Relaxed structures: MgSe0.6875Te0.3125/CdS on MgSe0.6875Te0.3125(001)

Each layer is strained to the substrate's lattice, and an alloy is one quasirandom cell.

Bulk CdS, strained in its (001) plane (CdS), relaxed in r2SCAN+rVV10:
{"group": "I-4m2", "cell": {"a": 4.311, "c": 5.48}, "sites": [["Cd", "2a", 0, 0, 0], ["S", "2d", 0, 0.5, 0.75]]}

A superlattice of the two layers (24 Cd, 24 Mg, 24 S, 18 Se and 6 Te atoms), relaxed in r2SCAN:
96
Lattice="8.6211 0 0 0 8.6211 0 0 0 34.7063" pbc="T T T"
Mg 0.094 0.001 0.786
Mg 4.214 0 0.78
Mg 0.005 4.313 0.915
Mg 4.305 4.313 0.909
Se 2.158 8.618 2.305
Te 6.461 8.616 2.35
Se 2.158 4.318 2.352
Se 6.462 4.318 2.356
Mg 2.158 2.138 3.75
Mg 2.166 6.488 3.772
Mg 6.461 2.265 3.903
Mg 6.452 6.359 3.925
Se 0.047 2.146 5.248
Se 4.261 2.147 5.263
Se 0.047 6.478 5.264
Se 4.26 6.478 5.312
Mg 0.125 4.307 6.645
Mg 0.01 0.007 6.719
Mg 4.181 4.289 6.688
Mg 4.297 0.028 6.762
Se 2.133 0.031 8.212
Se 6.485 0.036 8.192
Se 2.133 4.282 8.226
Te 6.483 4.279 8.215
Mg 2.146 6.464 9.603
Mg 2.046 2.16 9.715
Mg 6.469 6.591 9.721
Mg 6.582 2.034 9.84
Se 0.045 2.16 11.368
Te 4.273 2.16 11.36
Te 0.038 6.46 11.376
Te 4.269 6.453 11.369
Mg 0.144 0.113 12.927
Mg 4.17 0.001 13.044
Mg 0.003 4.198 12.989
Mg 4.308 4.299 13.105
Te 6.499 0.017 14.517
Se 2.124 4.286 14.511
Se 6.496 4.287 14.503
Se 2.121 0.019 14.578
Mg 2.148 2.175 16.01
Mg 2.126 6.441 15.964
Mg 6.469 2.266 16.095
Mg 6.489 6.349 16.051
Se 4.286 6.437 17.403
Se 0.021 2.181 17.473
Se 4.287 2.181 17.455
Se 0.021 6.437 17.458
Cd 0.022 4.314 19.049
Cd 4.287 4.327 19.02
Cd -0.001 8.615 18.984
Cd 4.309 8.604 18.956
S 2.162 4.315 20.448
S 6.457 4.315 20.403
S 2.162 8.615 20.381
S 6.457 8.615 20.375
Cd 2.161 2.134 21.795
Cd 6.46 2.147 21.776
Cd 2.158 6.485 21.808
Cd 6.462 6.473 21.79
S 8.616 2.15 23.172
S 4.315 2.15 23.185
S 4.315 6.47 23.192
S 8.616 6.47 23.185
Cd -0.001 0.003 24.573
Cd 4.311 0.002 24.581
Cd 0 4.306 24.564
Cd 4.31 4.308 24.573
S 2.153 0.001 25.966
S 6.468 0.001 25.963
S 2.153 4.309 25.965
S 6.468 4.308 25.962
Cd 6.467 6.467 27.345
Cd 2.155 2.155 27.358
Cd 6.466 2.152 27.35
Cd 2.154 6.466 27.355
S 4.314 2.147 28.745
S 8.617 2.147 28.746
S 4.315 6.474 28.741
S 8.617 6.474 28.744
Cd 8.617 0 30.148
Cd 4.329 4.312 30.116
Cd 8.602 4.311 30.117
Cd 4.314 8.62 30.148
S 2.155 0.001 31.54
S 2.155 4.31 31.471
S 6.465 4.312 31.529
S 6.465 0.001 31.553
Cd 2.154 2.189 32.891
Cd 6.465 2.164 32.939
Cd 2.154 6.431 32.888
Cd 6.466 6.459 32.939
S 0.018 2.188 34.319
S 4.29 2.188 34.314
S 0.019 6.435 34.313
S 4.29 6.435 34.309
